Relaxed point defects in Cd4MgCa5O10 (C2/m)

Each is one defect in a periodic cell, named by the atoms that it adds and removes. Nearby atoms may have rearranged, and its site needn't be the most stable one. Unless it was free, the lattice is the bulk crystal's, which may come from another functional.

One interstitial H atom (Ca20Cd16HMg4O40, charge +1), loosely relaxed in r2SCAN+rVV10:
81
Lattice="1.9197 0 10.6447 -4.824 8.3488 5.3275 -4.824 -8.3488 5.3275" pbc="T T T"
Ca -0.972 -1.664 2.673
Ca -0.962 1.668 2.672
O -2.915 4.942 3.921
O -2.883 -4.98 3.968
O -2.849 1.567 4.048
O -2.849 -1.57 4.054
O -0.105 0.003 4.051
Mg -4.821 -8.342 5.332
Cd -4.817 -5.024 5.334
Cd -1.928 -3.295 5.336
Cd -4.815 -1.635 5.343
Mg -1.924 -0.005 5.34
Cd -4.822 1.636 5.339
Cd -1.926 3.278 5.326
O -3.885 -6.772 6.627
O -1.016 -1.568 6.63
O -3.752 0.003 6.627
O -1 1.572 6.616
O -3.912 6.768 6.635
O -3.871 -3.338 6.7
O -3.866 3.364 6.672
Ca -2.893 -5.026 8.005
Ca -5.792 -3.323 7.982
Ca -2.899 -1.653 8.003
Ca -5.786 0.011 8.027
Ca 0.009 0.003 7.986
Ca -2.887 1.679 7.974
Ca -5.781 3.32 7.992
Ca -2.896 5.031 8.016
O -4.813 -4.977 9.313
O -1.924 -3.336 9.312
O -1.906 3.352 9.306
O -4.815 5.003 9.31
O -7.81 -0.016 9.416
O -1.987 0.015 9.353
O -4.763 1.582 9.394
O -4.809 -1.461 9.534
Cd -6.946 -1.835 10.597
Mg -3.582 0.063 10.6
Cd -6.799 1.722 10.622
Cd -0.912 1.673 10.647
Cd -3.856 -6.695 10.656
Cd -3.865 -3.287 10.665
Cd -0.93 -1.654 10.655
Cd -3.86 3.32 10.65
Cd -3.865 6.706 10.656
H -5.494 -0.413 11.066
O -2.917 -1.54 11.941
O -5.677 0.009 11.932
O 0.121 0.008 11.921
O -2.919 1.553 11.924
O -2.912 -4.99 12
O -5.82 -3.327 11.998
O -5.808 3.337 12.004
O -2.918 4.996 11.991
Ca -4.824 -5.034 13.309
Ca -1.929 -3.308 13.311
Ca -4.8 -1.695 13.35
Ca -1.917 0 13.335
Ca -4.805 1.688 13.33
Ca -1.942 3.295 13.29
Ca -4.835 5.037 13.31
Ca -7.769 -0.006 13.352
O -3.846 -3.355 14.629
O -3.861 3.343 14.617
O -3.799 -6.772 14.683
O -6.702 -1.564 14.683
O -3.982 0.001 14.692
O -6.705 1.563 14.668
O -3.806 6.769 14.686
Cd -5.792 -3.304 15.982
Mg -5.785 0.005 15.975
Cd -5.806 3.305 15.98
Cd -2.949 5.004 15.971
O -7.605 0.006 17.244
O -4.829 -4.987 17.33
O -4.856 -1.573 17.284
O -4.863 1.575 17.273
O -4.845 4.992 17.33
Ca -6.768 -1.658 18.61
Ca -6.753 1.659 18.633

One interstitial H atom (Ca20Cd16HMg4O40, charge -1), loosely relaxed in r2SCAN+rVV10:
81
Lattice="1.9197 0 10.6447 -4.824 8.3488 5.3275 -4.824 -8.3488 5.3275" pbc="T T T"
Ca -0.946 -1.644 2.681
Ca -0.965 1.661 2.665
O -2.896 -4.997 3.983
O -0.088 0.01 4.047
O -2.892 1.577 3.998
O -2.87 4.973 3.997
O -2.837 -1.534 4.066
Cd -4.821 -5.04 5.339
Cd -1.922 -3.306 5.333
Mg -1.985 0.013 5.334
Cd -1.949 3.289 5.332
O -1.299 1.51 6.547
O -3.884 -6.773 6.647
O -0.999 -1.569 6.613
O -3.834 -0.024 6.623
O -3.893 6.783 6.619
O -3.859 -3.359 6.683
O -3.924 3.367 6.689
Ca -0.012 0.068 7.947
Ca -2.885 -5.031 7.998
Ca -5.773 -3.339 8.008
Ca -2.89 -1.645 7.983
Ca -5.826 -0.004 7.998
Ca -2.951 1.661 8.004
Ca -5.825 3.325 7.996
Ca -2.886 5.017 7.979
O -4.797 -5.017 9.309
O -1.905 -3.324 9.261
O -1.903 3.339 9.282
O -4.803 4.998 9.309
O -4.785 -1.572 9.364
O -7.846 0.002 9.379
O -2.06 0.011 9.379
O -4.82 1.572 9.379
Cd -3.858 -6.718 10.641
Cd -3.839 -3.287 10.641
Cd -0.968 -1.635 10.64
Mg 1.913 0.009 10.647
Cd -3.862 3.309 10.648
Cd -3.833 6.7 10.648
Cd -6.753 -1.645 10.657
Mg -3.864 0.001 10.662
Cd -6.78 1.645 10.65
Cd -0.973 1.644 10.655
O -2.939 -1.519 11.932
O -5.679 0.001 11.929
O -2.951 1.58 11.939
O -2.767 -4.746 11.971
O -5.802 -3.361 11.989
O 0.091 -0.01 11.951
O -5.799 3.354 12.003
O -2.905 4.961 12.001
H -3.902 -6.68 12.422
Ca -4.786 -5.057 13.261
Ca -1.901 -3.259 13.344
Ca -4.813 -1.678 13.293
Ca -7.706 -0.002 13.318
Ca -1.943 0.008 13.306
Ca -4.836 1.662 13.319
Ca -1.941 3.306 13.316
Ca -4.823 5.054 13.305
O -3.849 -3.361 14.619
O -6.695 -1.612 14.632
O -3.862 3.358 14.625
O -3.993 -0.011 14.699
O -6.72 1.577 14.681
O -3.829 6.791 14.667
O -3.812 -6.8 14.824
Cd -5.791 -3.324 15.967
Cd -2.91 -1.661 15.974
Mg -5.773 -0.046 15.974
Cd -2.916 1.644 15.981
Cd -5.785 3.338 15.974
Cd -2.91 5.052 15.977
O -7.419 -0.198 17.171
O -4.849 -4.995 17.342
O -4.825 -1.633 17.284
O -4.878 1.579 17.272
O -4.808 5.044 17.339
Ca -6.836 1.654 18.572
Ca -6.742 -1.692 18.654

One interstitial H atom (Ca20Cd16HMg4O40, atomic moments summing to 0.8 μB), loosely relaxed in r2SCAN+rVV10:
81
Lattice="1.9197 0 10.6447 -4.824 8.3488 5.3275 -4.824 -8.3488 5.3275" pbc="T T T"
Mg 0.001 0 0.003
Ca -0.962 -1.656 2.665
Ca -0.974 1.661 2.651
O -2.882 -4.995 3.983
O -2.846 -1.557 4.05
O -0.107 -0.001 4.036
O -2.864 1.575 4.025
O -2.879 4.99 3.983
Cd -4.822 -5.035 5.334
Cd -1.927 -3.306 5.33
Cd -4.826 -1.644 5.332
Mg -1.952 0.003 5.328
Cd -4.826 1.645 5.333
Cd -1.94 3.31 5.324
Cd -4.826 5.04 5.332
O -3.895 -6.775 6.624
O -1.005 -1.572 6.619
O -3.77 -0.006 6.611
O -1.123 1.545 6.584
O -3.901 6.776 6.616
O -3.872 -3.351 6.679
O -3.886 3.358 6.682
Ca -2.889 -5.027 7.979
Ca -5.79 -3.322 7.993
Ca -2.901 -1.661 7.987
Ca -5.797 0 7.992
Ca -0.033 0 8.005
Ca -2.921 1.664 8.001
Ca -5.796 3.32 7.993
Ca -2.897 5.032 7.986
O -4.807 -5.004 9.297
O -1.917 -3.344 9.288
O -1.921 3.351 9.299
O -4.813 4.999 9.303
O -4.787 -1.573 9.361
O -7.832 -0.001 9.385
O -2.051 -0.002 9.377
O -4.797 1.573 9.368
Cd -3.859 -6.715 10.556
Cd -3.857 -3.297 10.645
Cd -3.857 6.697 10.648
Cd -6.753 -1.647 10.654
Cd -0.974 -1.648 10.655
Mg -3.864 -0.002 10.657
Cd -6.757 1.645 10.656
Cd -0.978 1.646 10.654
Cd -3.864 3.311 10.653
O -2.943 -1.555 11.941
O -5.678 0 11.926
O 0.098 -0.004 11.925
O -2.945 1.574 11.939
O -2.856 -4.896 11.993
O -5.804 -3.354 11.999
O -5.8 3.353 12.002
O -2.913 4.988 12.002
H -3.875 -6.715 12.417
Ca -4.83 -5.012 13.32
Ca -1.923 -3.289 13.332
Ca -4.825 -1.662 13.31
Ca -7.708 -0.007 13.301
Ca -1.94 0.005 13.312
Ca -4.828 1.662 13.313
Ca -1.937 3.312 13.312
Ca -4.826 5.034 13.313
O -3.853 -3.348 14.629
O -3.854 3.352 14.626
O -3.823 -6.783 14.736
O -6.712 -1.584 14.669
O -3.984 -0.001 14.702
O -6.715 1.577 14.672
O -3.828 6.778 14.684
Cd -5.797 -3.308 15.979
Mg -5.783 -0.015 15.974
Cd -5.787 3.32 15.972
O -7.531 -0.074 17.21
O -4.848 -4.994 17.326
O -4.86 -1.586 17.273
O -4.874 1.577 17.267
O -4.837 5.009 17.331
Ca -6.755 -1.673 18.649
Ca -6.759 1.66 18.638
